Relaxed structures from a DFT study of the Rh vacancy on Si-terminated MnP-type RhSi(001)

They can include metastable forms and reference structures, such as a clean host or a free molecule. Learned potentials proposed many of the starting structures, and made any amorphous part.

A slab (Rh71Si72), relaxed in r2SCAN with the first 60 atoms held:
143
Lattice="9.2694 -11.0889 0 9.2694 11.0889 0 0 0 24" pbc="T T F"
Si 6.952 -6.563 6.5
Si 10.042 -6.563 6.5
Si 3.862 -1.019 6.5
Si 6.952 -1.019 6.5
Si 10.042 -1.019 6.5
Si 13.132 -1.019 6.5
Si 16.221 -1.019 6.5
Si 3.862 4.526 6.5
Si 6.952 4.525 6.5
Si 10.042 4.525 6.5
Si 13.132 4.525 6.5
Si 10.042 10.07 6.5
Rh 8.497 -8.305 7.429
Rh 11.587 -8.305 7.429
Rh 2.317 -2.761 7.429
Rh 5.407 -2.761 7.429
Rh 8.497 -2.761 7.429
Rh 11.587 -2.761 7.429
Rh 14.677 -2.761 7.429
Rh 5.407 2.784 7.429
Rh 8.497 2.784 7.429
Rh 11.587 2.784 7.429
Rh 14.677 2.784 7.429
Rh 8.497 8.328 7.429
Rh 5.407 -5.533 8.035
Rh 8.497 -5.533 8.035
Rh 11.587 -5.533 8.035
Rh 2.317 0.011 8.035
Rh 5.407 0.011 8.035
Rh 8.497 0.011 8.035
Rh 11.587 0.012 8.035
Rh 14.677 0.011 8.035
Rh 17.766 0.011 8.035
Rh 5.407 5.556 8.035
Rh 8.497 5.556 8.035
Rh 11.587 5.556 8.035
Si 10.042 -9.336 8.964
Si 3.862 -3.791 8.964
Si 6.952 -3.791 8.964
Si 10.042 -3.791 8.964
Si 13.132 -3.791 8.964
Si 3.862 1.753 8.964
Si 6.952 1.753 8.964
Si 10.042 1.753 8.964
Si 13.132 1.753 8.964
Si 16.221 1.753 8.964
Si 6.952 7.298 8.964
Si 10.042 7.298 8.964
Si 8.497 -7.298 9.689
Si 11.587 -7.298 9.689
Si 2.317 -1.753 9.689
Si 5.407 -1.753 9.689
Si 8.497 -1.753 9.689
Si 11.587 -1.753 9.689
Si 14.677 -1.753 9.689
Si 5.407 3.791 9.689
Si 8.497 3.791 9.689
Si 11.587 3.791 9.689
Si 14.677 3.791 9.689
Si 8.497 9.336 9.689
Rh 6.97 -5.594 10.627
Rh 10.042 -5.588 10.62
Rh 13.129 -5.582 10.623
Rh 3.902 -0.036 10.624
Rh 6.976 -0.026 10.614
Rh 10.029 -0.021 10.62
Rh 13.084 -0.028 10.632
Rh 16.18 -0.008 10.624
Rh 6.923 5.536 10.615
Rh 13.145 5.51 10.618
Rh 0.82 -0.037 10.65
Rh 10.022 5.552 10.665
Rh 10.091 -8.375 11.167
Rh 3.907 -2.818 11.17
Rh 6.974 -2.828 11.177
Rh 10.023 -2.818 11.179
Rh 13.112 -2.807 11.191
Rh 16.172 -2.768 11.197
Rh 3.882 2.721 11.192
Rh 13.082 2.746 11.182
Rh 16.219 2.721 11.239
Rh 6.953 2.772 11.194
Rh 10.022 2.784 11.192
Rh 10.055 8.315 11.266
Si 8.531 -10.131 12.129
Si 11.58 -4.527 12.142
Si 5.457 1.047 12.146
Si 8.5 1.065 12.146
Si 14.594 1.056 12.145
Si 11.607 6.586 12.11
Si 8.458 6.702 12.056
Si 5.451 -4.572 12.158
Si 8.497 -4.581 12.172
Si 14.674 -4.513 12.153
Si 2.359 0.973 12.186
Si 11.544 1.061 12.159
Si 10.102 -6.649 12.833
Si 4.025 -1.069 12.808
Si 7.029 -1.08 12.823
Si 9.995 -1.068 12.829
Si 16.066 -0.989 12.786
Si 3.837 4.455 12.837
Si 13.107 4.514 12.819
Si 13.076 -1.071 12.881
Si 7.032 4.61 12.928
Si 6.984 -6.75 12.968
Si 9.875 4.635 12.977
Si 10.091 10.017 13.01
Rh 14.602 -2.715 13.746
Rh 8.461 2.854 13.713
Rh 8.815 -8.431 13.759
Rh 2.582 -2.76 13.767
Rh 5.539 -2.791 13.765
Rh 8.508 -2.796 13.785
Rh 11.486 -2.775 13.767
Rh 2.48 2.718 13.817
Rh 5.482 2.8 13.791
Rh 11.404 2.843 13.797
Rh 14.339 2.773 13.799
Rh 5.272 5.536 14.242
Rh 5.436 -5.584 14.326
Rh 8.562 -5.61 14.336
Rh 11.559 -5.557 14.321
Rh 5.546 -0.007 14.317
Rh 8.503 0.033 14.339
Rh 11.492 0.004 14.309
Rh 11.653 5.586 14.283
Rh 7.939 6.519 14.282
Rh 17.592 -0.159 14.352
Rh 2.557 -0.065 14.359
Rh 14.576 0.064 14.363
Si 9.981 7.295 14.478
Si 16.193 1.823 14.718
Si 7.426 8.76 14.807
Si 10.138 -9.761 15.044
Si 7 -4.028 15.148
Si 13.106 -3.913 15.096
Si 10.046 -3.966 15.201
Si 3.996 -3.936 15.182
Si 4.016 1.586 15.177
Si 6.989 1.645 15.193
Si 12.934 1.617 15.2
Si 9.986 1.652 15.191

A slab (Rh71Si72), relaxed in r2SCAN with the first 60 atoms held:
143
Lattice="9.2694 -11.0889 0 9.2694 11.0889 0 0 0 24" pbc="T T F"
Si 6.952 -6.563 6.5
Si 10.042 -6.563 6.5
Si 3.862 -1.019 6.5
Si 6.952 -1.019 6.5
Si 10.042 -1.019 6.5
Si 13.132 -1.019 6.5
Si 16.221 -1.019 6.5
Si 3.862 4.526 6.5
Si 6.952 4.525 6.5
Si 10.042 4.525 6.5
Si 13.132 4.525 6.5
Si 10.042 10.07 6.5
Rh 8.497 -8.305 7.429
Rh 11.587 -8.305 7.429
Rh 2.317 -2.761 7.429
Rh 5.407 -2.761 7.429
Rh 8.497 -2.761 7.429
Rh 11.587 -2.761 7.429
Rh 14.677 -2.761 7.429
Rh 5.407 2.784 7.429
Rh 8.497 2.784 7.429
Rh 11.587 2.784 7.429
Rh 14.677 2.784 7.429
Rh 8.497 8.328 7.429
Rh 5.407 -5.533 8.035
Rh 8.497 -5.533 8.035
Rh 11.587 -5.533 8.035
Rh 2.317 0.011 8.035
Rh 5.407 0.011 8.035
Rh 8.497 0.011 8.035
Rh 11.587 0.012 8.035
Rh 14.677 0.011 8.035
Rh 17.766 0.011 8.035
Rh 5.407 5.556 8.035
Rh 8.497 5.556 8.035
Rh 11.587 5.556 8.035
Si 10.042 -9.336 8.964
Si 3.862 -3.791 8.964
Si 6.952 -3.791 8.964
Si 10.042 -3.791 8.964
Si 13.132 -3.791 8.964
Si 3.862 1.753 8.964
Si 6.952 1.753 8.964
Si 10.042 1.753 8.964
Si 13.132 1.753 8.964
Si 16.221 1.753 8.964
Si 6.952 7.298 8.964
Si 10.042 7.298 8.964
Si 8.497 -7.298 9.689
Si 11.587 -7.298 9.689
Si 2.317 -1.753 9.689
Si 5.407 -1.753 9.689
Si 8.497 -1.753 9.689
Si 11.587 -1.753 9.689
Si 14.677 -1.753 9.689
Si 5.407 3.791 9.689
Si 8.497 3.791 9.689
Si 11.587 3.791 9.689
Si 14.677 3.791 9.689
Si 8.497 9.336 9.689
Rh 10.094 -5.584 10.597
Rh 13.176 -5.574 10.629
Rh 0.786 -0.016 10.613
Rh 3.877 -0.049 10.639
Rh 6.95 -0.046 10.626
Rh 10.041 -0.037 10.611
Rh 13.119 -0.027 10.623
Rh 6.945 5.522 10.62
Rh 9.996 5.521 10.614
Rh 6.951 -5.582 10.659
Rh 16.209 0.012 10.66
Rh 13.103 5.539 10.66
Rh 10.087 -8.348 11.19
Rh 6.996 -2.83 11.176
Rh 10.063 -2.831 11.176
Rh 13.145 -2.805 11.199
Rh 16.204 -2.756 11.189
Rh 3.885 2.72 11.177
Rh 6.957 2.722 11.178
Rh 10.026 2.739 11.186
Rh 13.093 2.761 11.182
Rh 16.207 2.77 11.249
Rh 9.982 8.317 11.178
Rh 3.855 -2.816 11.261
Si 8.511 -9.938 12.077
Si 8.534 -4.623 12.143
Si 2.345 0.977 12.147
Si 8.503 1.008 12.143
Si 11.563 1.035 12.144
Si 14.638 1.057 12.131
Si 8.459 6.616 12.148
Si 11.502 6.615 12.115
Si 5.439 -4.544 12.161
Si 11.644 -4.516 12.152
Si 14.702 -4.473 12.162
Si 5.403 0.965 12.173
Si 10.254 -6.596 12.753
Si 7.047 -1.088 12.835
Si 10.041 -1.098 12.829
Si 13.068 -1.058 12.839
Si 6.961 4.469 12.823
Si 9.957 4.5 12.837
Si 3.943 4.453 12.851
Si 12.984 4.529 12.861
Si 9.888 10.149 12.883
Si 6.944 -6.663 13.008
Si 16.292 -0.864 12.977
Si 3.891 -1.258 13.052
Rh 2.459 2.778 13.74
Rh 8.312 8.409 13.713
Rh 8.688 -2.914 13.762
Rh 5.79 -2.825 13.832
Rh 11.626 -2.783 13.798
Rh 14.649 -2.697 13.822
Rh 5.516 2.752 13.777
Rh 8.489 2.763 13.772
Rh 11.461 2.809 13.771
Rh 14.425 2.82 13.769
Rh 11.175 8.36 13.769
Rh 2.379 -0.011 14.246
Rh 8.837 -10.383 14.321
Rh 5.266 -5.525 14.333
Rh 5.495 -0.044 14.333
Rh 8.523 -0.04 14.337
Rh 11.512 0.006 14.314
Rh 14.52 0.061 14.299
Rh 5.465 5.561 14.317
Rh 8.43 5.567 14.321
Rh 11.418 5.647 14.303
Rh 8.761 -5.893 14.361
Rh 11.708 -5.554 14.362
Si 9.538 -8.169 14.625
Si 3.805 -3.648 14.567
Si 16.185 1.749 14.695
Si 7.162 -4.262 15.005
Si 3.91 1.555 15.081
Si 10.11 -4.044 15.178
Si 13.189 -3.931 15.158
Si 7.002 1.575 15.187
Si 10 1.605 15.199
Si 12.971 1.643 15.196
Si 6.939 7.202 15.206
Si 9.812 7.221 15.241

A slab (Rh71Si72), relaxed in r2SCAN with the first 60 atoms held:
143
Lattice="9.2694 -11.0889 0 9.2694 11.0889 0 0 0 24" pbc="T T F"
Si 6.952 -6.563 6.5
Si 10.042 -6.563 6.5
Si 3.862 -1.019 6.5
Si 6.952 -1.019 6.5
Si 10.042 -1.019 6.5
Si 13.132 -1.019 6.5
Si 16.221 -1.019 6.5
Si 3.862 4.526 6.5
Si 6.952 4.525 6.5
Si 10.042 4.525 6.5
Si 13.132 4.525 6.5
Si 10.042 10.07 6.5
Rh 8.497 -8.305 7.429
Rh 11.587 -8.305 7.429
Rh 2.317 -2.761 7.429
Rh 5.407 -2.761 7.429
Rh 8.497 -2.761 7.429
Rh 11.587 -2.761 7.429
Rh 14.677 -2.761 7.429
Rh 5.407 2.784 7.429
Rh 8.497 2.784 7.429
Rh 11.587 2.784 7.429
Rh 14.677 2.784 7.429
Rh 8.497 8.328 7.429
Rh 5.407 -5.533 8.035
Rh 8.497 -5.533 8.035
Rh 11.587 -5.533 8.035
Rh 2.317 0.011 8.035
Rh 5.407 0.011 8.035
Rh 8.497 0.011 8.035
Rh 11.587 0.012 8.035
Rh 14.677 0.011 8.035
Rh 17.766 0.011 8.035
Rh 5.407 5.556 8.035
Rh 8.497 5.556 8.035
Rh 11.587 5.556 8.035
Si 10.042 -9.336 8.964
Si 3.862 -3.791 8.964
Si 6.952 -3.791 8.964
Si 10.042 -3.791 8.964
Si 13.132 -3.791 8.964
Si 3.862 1.753 8.964
Si 6.952 1.753 8.964
Si 10.042 1.753 8.964
Si 13.132 1.753 8.964
Si 16.221 1.753 8.964
Si 6.952 7.298 8.964
Si 10.042 7.298 8.964
Si 8.497 -7.298 9.689
Si 11.587 -7.298 9.689
Si 2.317 -1.753 9.689
Si 5.407 -1.753 9.689
Si 8.497 -1.753 9.689
Si 11.587 -1.753 9.689
Si 14.677 -1.753 9.689
Si 5.407 3.791 9.689
Si 8.497 3.791 9.689
Si 11.587 3.791 9.689
Si 14.677 3.791 9.689
Si 8.497 9.336 9.689
Rh 10.039 -5.562 10.604
Rh 13.176 -5.556 10.593
Rh 0.795 -0.03 10.614
Rh 3.873 -0.037 10.616
Rh 6.933 -0.037 10.636
Rh 10.025 -0.028 10.595
Rh 13.116 -0.027 10.64
Rh 6.954 5.521 10.615
Rh 10.019 5.518 10.606
Rh 13.131 5.513 10.624
Rh 6.954 -5.584 10.671
Rh 16.223 -0.001 10.664
Rh 10.103 -8.333 11.174
Rh 3.864 -2.821 11.187
Rh 6.953 -2.824 11.197
Rh 10.02 -2.801 11.192
Rh 13.14 -2.787 11.194
Rh 3.887 2.748 11.183
Rh 6.934 2.729 11.188
Rh 10.015 2.734 11.181
Rh 13.089 2.743 11.172
Rh 6.963 8.311 11.203
Rh 10.038 8.292 11.192
Rh 16.234 2.75 11.279
Si 8.55 -10.035 12.116
Si 11.614 -4.529 12.132
Si 14.684 -4.488 12.121
Si 2.345 1.022 12.145
Si 8.469 1.02 12.136
Si 11.563 1.019 12.134
Si 14.633 1.042 12.133
Si 8.487 6.598 12.139
Si 11.558 6.578 12.129
Si 5.41 -4.564 12.177
Si 8.527 -4.565 12.162
Si 5.398 1.021 12.165
Si 3.861 -1.083 12.83
Si 9.993 -1.021 12.759
Si 6.97 4.47 12.818
Si 9.986 4.49 12.816
Si 12.993 4.507 12.813
Si 10.073 10.054 12.846
Si 10.339 -6.531 12.874
Si 13.028 -6.514 12.879
Si 6.957 -1.09 12.882
Si 13.079 -1.056 12.906
Si 16.206 -1.037 12.907
Si 6.952 -6.717 13.057
Rh 11.594 -2.736 13.729
Rh 2.509 2.771 13.716
Rh 11.419 2.759 13.749
Rh 8.923 -8.281 13.762
Rh 5.326 -2.805 13.816
Rh 8.448 -2.752 13.785
Rh 14.678 -2.766 13.792
Rh 5.429 2.787 13.805
Rh 8.432 2.76 13.78
Rh 14.314 2.794 13.791
Rh 11.547 8.323 13.768
Rh 8.508 8.371 13.782
Rh 8.596 -5.618 14.219
Rh 5.258 -5.583 14.343
Rh 2.374 -0.022 14.334
Rh 5.393 -0.041 14.327
Rh 14.62 0.071 14.311
Rh 17.833 0.078 14.292
Rh 5.463 5.546 14.277
Rh 11.494 5.544 14.325
Rh 8.475 5.569 14.308
Rh 8.523 -0.013 14.408
Rh 11.45 -0.022 14.411
Si 16.259 1.886 14.506
Si 12.839 -4.341 14.692
Si 6.962 -4.099 14.936
Si 6.901 1.568 15.14
Si 6.961 7.183 15.121
Si 10.229 -9.482 15.211
Si 3.76 -3.949 15.165
Si 10.016 -1.815 15.244
Si 3.901 1.579 15.206
Si 12.965 1.6 15.201
Si 9.981 1.716 15.2
Si 10.014 7.166 15.18

A slab (Rh71Si72), relaxed in r2SCAN with the first 60 atoms held:
143
Lattice="9.2694 -11.0889 0 9.2694 11.0889 0 0 0 24" pbc="T T F"
Si 6.952 -6.563 6.5
Si 10.042 -6.563 6.5
Si 3.862 -1.019 6.5
Si 6.952 -1.019 6.5
Si 10.042 -1.019 6.5
Si 13.132 -1.019 6.5
Si 16.221 -1.019 6.5
Si 3.862 4.526 6.5
Si 6.952 4.525 6.5
Si 10.042 4.525 6.5
Si 13.132 4.525 6.5
Si 10.042 10.07 6.5
Rh 8.497 -8.305 7.429
Rh 11.587 -8.305 7.429
Rh 2.317 -2.761 7.429
Rh 5.407 -2.761 7.429
Rh 8.497 -2.761 7.429
Rh 11.587 -2.761 7.429
Rh 14.677 -2.761 7.429
Rh 5.407 2.784 7.429
Rh 8.497 2.784 7.429
Rh 11.587 2.784 7.429
Rh 14.677 2.784 7.429
Rh 8.497 8.328 7.429
Rh 5.407 -5.533 8.035
Rh 8.497 -5.533 8.035
Rh 11.587 -5.533 8.035
Rh 2.317 0.011 8.035
Rh 5.407 0.011 8.035
Rh 8.497 0.011 8.035
Rh 11.587 0.012 8.035
Rh 14.677 0.011 8.035
Rh 17.766 0.011 8.035
Rh 5.407 5.556 8.035
Rh 8.497 5.556 8.035
Rh 11.587 5.556 8.035
Si 10.042 -9.336 8.964
Si 3.862 -3.791 8.964
Si 6.952 -3.791 8.964
Si 10.042 -3.791 8.964
Si 13.132 -3.791 8.964
Si 3.862 1.753 8.964
Si 6.952 1.753 8.964
Si 10.042 1.753 8.964
Si 13.132 1.753 8.964
Si 16.221 1.753 8.964
Si 6.952 7.298 8.964
Si 10.042 7.298 8.964
Si 8.497 -7.298 9.689
Si 11.587 -7.298 9.689
Si 2.317 -1.753 9.689
Si 5.407 -1.753 9.689
Si 8.497 -1.753 9.689
Si 11.587 -1.753 9.689
Si 14.677 -1.753 9.689
Si 5.407 3.791 9.689
Si 8.497 3.791 9.689
Si 11.587 3.791 9.689
Si 14.677 3.791 9.689
Si 8.497 9.336 9.689
Rh 6.937 -5.593 10.639
Rh 10.028 -5.56 10.613
Rh 0.819 -0.023 10.614
Rh 3.869 -0.022 10.62
Rh 6.907 -0.03 10.629
Rh 9.99 -0.04 10.597
Rh 6.965 5.518 10.623
Rh 10.042 5.507 10.611
Rh 13.134 5.499 10.626
Rh 13.145 -5.533 10.661
Rh 13.133 -0.037 10.659
Rh 16.25 -0.005 10.66
Rh 10.102 -8.317 11.178
Rh 3.858 -2.822 11.178
Rh 6.93 -2.825 11.177
Rh 9.997 -2.804 11.19
Rh 13.146 -2.774 11.249
Rh 6.939 2.74 11.199
Rh 10.021 2.714 11.176
Rh 13.088 2.715 11.176
Rh 3.88 2.789 11.189
Rh 6.991 8.306 11.182
Rh 10.058 8.283 11.185
Rh 16.229 2.729 11.261
Si 8.582 -10.019 12.116
Si 8.469 -4.568 12.147
Si 14.715 -4.488 12.131
Si 11.572 -4.394 12.077
Si 11.549 0.922 12.143
Si 2.355 1.072 12.148
Si 8.52 6.579 12.143
Si 11.58 6.552 12.144
Si 5.412 -4.579 12.173
Si 8.44 1.029 12.152
Si 14.645 1.001 12.162
Si 5.382 1.071 12.162
Si 3.854 -1.075 12.823
Si 9.83 -1.052 12.754
Si 10.042 4.447 12.829
Si 7.016 4.486 12.839
Si 13.037 4.457 12.835
Si 10.126 10.045 12.837
Si 10.195 -6.485 12.883
Si 6.872 -1.092 12.852
Si 16.369 -1.016 12.861
Si 13.062 -6.408 12.979
Si 13.14 -1.117 13.007
Si 6.924 -6.803 13.052
Rh 8.356 -2.767 13.741
Rh 2.502 2.865 13.713
Rh 8.909 -8.274 13.769
Rh 2.325 -2.781 13.772
Rh 5.299 -2.793 13.776
Rh 14.927 -2.724 13.77
Rh 11.396 2.631 13.762
Rh 14.294 2.72 13.832
Rh 5.435 2.848 13.822
Rh 8.458 2.762 13.798
Rh 8.623 8.353 13.771
Rh 8.435 -5.556 14.246
Rh 5.32 -5.588 14.333
Rh 11.246 -4.84 14.321
Rh 2.385 0.023 14.32
Rh 5.35 0.017 14.317
Rh 14.818 0.02 14.334
Rh 17.936 0.103 14.303
Rh 11.56 5.505 14.337
Rh 5.565 5.606 14.299
Rh 8.571 5.551 14.314
Rh 11.324 -0.349 14.361
Rh 8.376 -0.009 14.363
Si 10.547 -2.625 14.625
Si 16.279 1.896 14.567
Si 13.167 -3.796 14.695
Si 12.922 1.282 15.005
Si 6.904 -3.99 15.081
Si 10.272 -9.412 15.242
Si 3.813 -3.97 15.185
Si 9.975 1.5 15.178
Si 6.895 1.613 15.158
Si 3.875 1.658 15.206
Si 10.083 7.149 15.2
Si 7.113 7.188 15.196

A slab (Rh71Si72), relaxed in r2SCAN with the first 60 atoms held:
143
Lattice="9.2694 -11.0889 0 9.2694 11.0889 0 0 0 24" pbc="T T F"
Si 6.952 -6.563 6.5
Si 10.042 -6.563 6.5
Si 3.862 -1.019 6.5
Si 6.952 -1.019 6.5
Si 10.042 -1.019 6.5
Si 13.132 -1.019 6.5
Si 16.221 -1.019 6.5
Si 3.862 4.526 6.5
Si 6.952 4.525 6.5
Si 10.042 4.525 6.5
Si 13.132 4.525 6.5
Si 10.042 10.07 6.5
Rh 8.497 -8.305 7.429
Rh 11.587 -8.305 7.429
Rh 2.317 -2.761 7.429
Rh 5.407 -2.761 7.429
Rh 8.497 -2.761 7.429
Rh 11.587 -2.761 7.429
Rh 14.677 -2.761 7.429
Rh 5.407 2.784 7.429
Rh 8.497 2.784 7.429
Rh 11.587 2.784 7.429
Rh 14.677 2.784 7.429
Rh 8.497 8.328 7.429
Rh 5.407 -5.533 8.035
Rh 8.497 -5.533 8.035
Rh 11.587 -5.533 8.035
Rh 2.317 0.011 8.035
Rh 5.407 0.011 8.035
Rh 8.497 0.011 8.035
Rh 11.587 0.012 8.035
Rh 14.677 0.011 8.035
Rh 17.766 0.011 8.035
Rh 5.407 5.556 8.035
Rh 8.497 5.556 8.035
Rh 11.587 5.556 8.035
Si 10.042 -9.336 8.964
Si 3.862 -3.791 8.964
Si 6.952 -3.791 8.964
Si 10.042 -3.791 8.964
Si 13.132 -3.791 8.964
Si 3.862 1.753 8.964
Si 6.952 1.753 8.964
Si 10.042 1.753 8.964
Si 13.132 1.753 8.964
Si 16.221 1.753 8.964
Si 6.952 7.298 8.964
Si 10.042 7.298 8.964
Si 8.497 -7.298 9.689
Si 11.587 -7.298 9.689
Si 2.317 -1.753 9.689
Si 5.407 -1.753 9.689
Si 8.497 -1.753 9.689
Si 11.587 -1.753 9.689
Si 14.677 -1.753 9.689
Si 5.407 3.791 9.689
Si 8.497 3.791 9.689
Si 11.587 3.791 9.689
Si 14.677 3.791 9.689
Si 8.497 9.336 9.689
Rh 10.011 -5.565 10.582
Rh 13.18 -5.529 10.619
Rh 0.809 -0.027 10.608
Rh 3.873 -0.03 10.613
Rh 6.908 -0.032 10.625
Rh 10.02 -0.029 10.604
Rh 6.96 5.522 10.617
Rh 10.032 5.507 10.608
Rh 13.132 5.498 10.628
Rh 6.947 -5.59 10.669
Rh 13.113 -0.029 10.684
Rh 16.244 -0.002 10.658
Rh 10.106 -8.321 11.181
Rh 3.863 -2.829 11.179
Rh 6.927 -2.833 11.179
Rh 9.97 -2.799 11.162
Rh 6.928 2.746 11.191
Rh 10.021 2.722 11.181
Rh 13.096 2.719 11.172
Rh 3.889 2.777 11.185
Rh 7.004 8.309 11.182
Rh 10.063 8.282 11.178
Rh 13.148 -2.768 11.267
Rh 16.226 2.744 11.274
Si 8.583 -9.997 12.109
Si 11.563 -4.517 12.104
Si 14.715 -4.445 12.113
Si 2.357 1.049 12.136
Si 8.441 1.035 12.119
Si 8.512 6.582 12.143
Si 11.573 6.555 12.14
Si 5.403 -4.587 12.185
Si 8.514 -4.556 12.166
Si 11.562 0.953 12.174
Si 14.64 0.986 12.16
Si 5.382 1.063 12.161
Si 3.869 -1.086 12.824
Si 6.856 -1.089 12.839
Si 0.87 -1.042 12.829
Si 9.852 -1.024 12.751
Si 16.421 -1.016 12.84
Si 12.993 4.448 12.822
Si 6.954 4.509 12.835
Si 10.004 4.462 12.818
Si 10.359 -6.491 12.878
Si 13.047 -6.473 12.904
Si 6.962 -6.727 13.06
Si 13.052 -1.193 13.183
Rh 11.241 -2.776 13.692
Rh 2.533 2.802 13.712
Rh 8.966 -8.248 13.777
Rh 2.343 -2.786 13.767
Rh 5.296 -2.815 13.803
Rh 8.261 -2.755 13.788
Rh 15.058 -2.69 13.803
Rh 11.394 2.691 13.777
Rh 14.328 2.743 13.802
Rh 5.418 2.84 13.811
Rh 8.397 2.77 13.761
Rh 8.692 8.349 13.758
Rh 8.588 -5.594 14.219
Rh 5.243 -5.622 14.348
Rh 2.401 -0.002 14.321
Rh 5.371 0.012 14.324
Rh 14.882 0.031 14.32
Rh 17.946 0.116 14.29
Rh 8.515 5.548 14.31
Rh 11.517 5.506 14.331
Rh 5.466 5.661 14.255
Rh 8.348 -0.006 14.386
Si 13.109 -3.711 14.488
Rh 11.212 -0.068 14.474
Si 16.319 1.936 14.539
Si 13.002 1.293 14.95
Si 6.899 -4.139 14.995
Si 10.292 -9.424 15.244
Si 3.773 -3.977 15.2
Si 3.888 1.63 15.234
Si 6.861 1.645 15.206
Si 9.86 1.725 15.217
Si 10.075 7.144 15.214
Si 7.138 7.208 15.21
Si 9.784 -1.841 15.285
